Relaxed structures: P-4m2 AlInAs2(001) [zincblende (100)] on P4/nmm PrOBr(001)

2 cells of AlInAs2(001) on 2 of PrOBr(001), with [110] along [110]; the film is strained by −0.9% and −0.9% in the plane and +1.0% along its normal. The learned potential PET-MAD placed the film on the substrate, for up to three pairs of terminations. DFT then relaxed up to 6 Å on each side of the interface, with the rest of the substrate held and the rest of the film rigid, and the same atoms of each slab alone.

The interface (8 Al, 16 As, 12 Br, 8 In, 12 O and 12 Pr atoms), relaxed in r2SCAN+rVV10:
68
Lattice="4.1023 4.1023 0 -4.1023 4.1023 0 0 0 57.6" pbc="T T F"
Br -2.051 4.104 6.827
Br 2.051 4.104 6.827
Pr 0.004 2.05 8.43
Pr 0.004 6.153 8.43
O -2.046 2.052 9.643
O -4.095 4.104 9.645
O 0.007 4.104 9.645
O -2.046 6.154 9.643
Pr -2.051 4.105 10.863
Pr 2.051 4.105 10.863
Br 0 2.051 12.372
Br 0 6.153 12.372
Br -2.051 4.102 14.384
Br 2.051 4.102 14.384
Pr 0 2.051 15.876
Pr 0 6.153 15.876
O 0 0 17.061
O -2.051 2.051 17.061
O 2.051 2.051 17.061
O 0 4.102 17.061
Pr -2.051 4.102 18.247
Pr 2.051 4.102 18.247
Br 0 2.051 19.739
Br 0 6.153 19.739
Br -2.051 4.102 21.751
Br 2.051 4.102 21.751
Pr 0.002 2.051 23.244
Pr -0.001 6.153 23.244
O 0 0 24.437
O -2.051 2.051 24.426
O 0 4.102 24.437
O 2.051 2.051 24.451
Pr -2.051 4.098 25.623
Pr 2.051 4.105 25.623
Br -0.037 2.05 27.129
Br 0.037 6.153 27.129
In 2.052 6.151 29.451
As 2.052 3.698 29.782
As -2.05 4.503 29.781
Al 0 4.1 31.216
Al 0 8.202 31.216
As -0.017 2.049 32.599
As 0.016 6.151 32.599
In -2.052 6.151 34.208
In 2.051 6.151 34.208
As -2.052 4.1 35.824
As 2.051 4.1 35.824
Al -0.001 4.1 37.186
Al -0.001 8.202 37.186
As -0.001 2.049 38.547
As 0 6.151 38.547
In -2.052 6.151 40.164
In 2.051 6.151 40.164
As -2.052 4.1 41.781
As 2.051 4.1 41.781
Al -0.001 4.1 43.142
Al -0.001 8.202 43.142
As -0.001 2.049 44.504
As 0 6.151 44.504
In -2.052 6.151 46.12
In 2.051 6.151 46.12
As -2.048 4.117 47.733
As 2.052 4.082 47.733
Al 0.002 0.003 49.12
Al 0.004 4.103 49.121
As -0.41 2.053 50.558
As 0.414 6.156 50.56
In -2.048 6.144 50.786

The strained slab of P-4m2 AlInAs2(001) [zincblende (100)] alone (8 Al, 16 As and 8 In atoms), relaxed in r2SCAN+rVV10:
32
Lattice="4.1023 4.1023 0 -4.1023 4.1023 0 0 0 34.56" pbc="T T F"
In -2.052 2.051 6.571
As 2.051 3.704 6.883
As -2.051 4.501 6.883
Al -0.001 0 8.328
Al 0 4.102 8.328
As -0.013 2.051 9.71
As 0.012 6.153 9.709
In 2.051 2.05 11.319
In 2.051 6.153 11.319
As -2.051 4.102 12.936
As 2.051 4.102 12.936
Al 0 4.102 14.297
Al 4.102 4.102 14.297
As 0 2.05 15.659
As 0 6.153 15.659
In 2.051 2.05 17.275
In 2.051 6.153 17.275
As -2.051 4.102 18.892
As 2.051 4.102 18.892
Al 0 4.102 20.254
Al 4.102 4.102 20.254
As 0 2.05 21.615
As 0 6.153 21.615
In 2.051 2.05 23.232
In 2.051 6.153 23.232
As -2.047 4.119 24.845
As 2.052 4.084 24.844
Al 0.002 0.005 26.231
Al 0.004 4.105 26.233
As -0.409 2.055 27.67
As 0.414 6.158 27.671
In -2.048 6.146 27.898
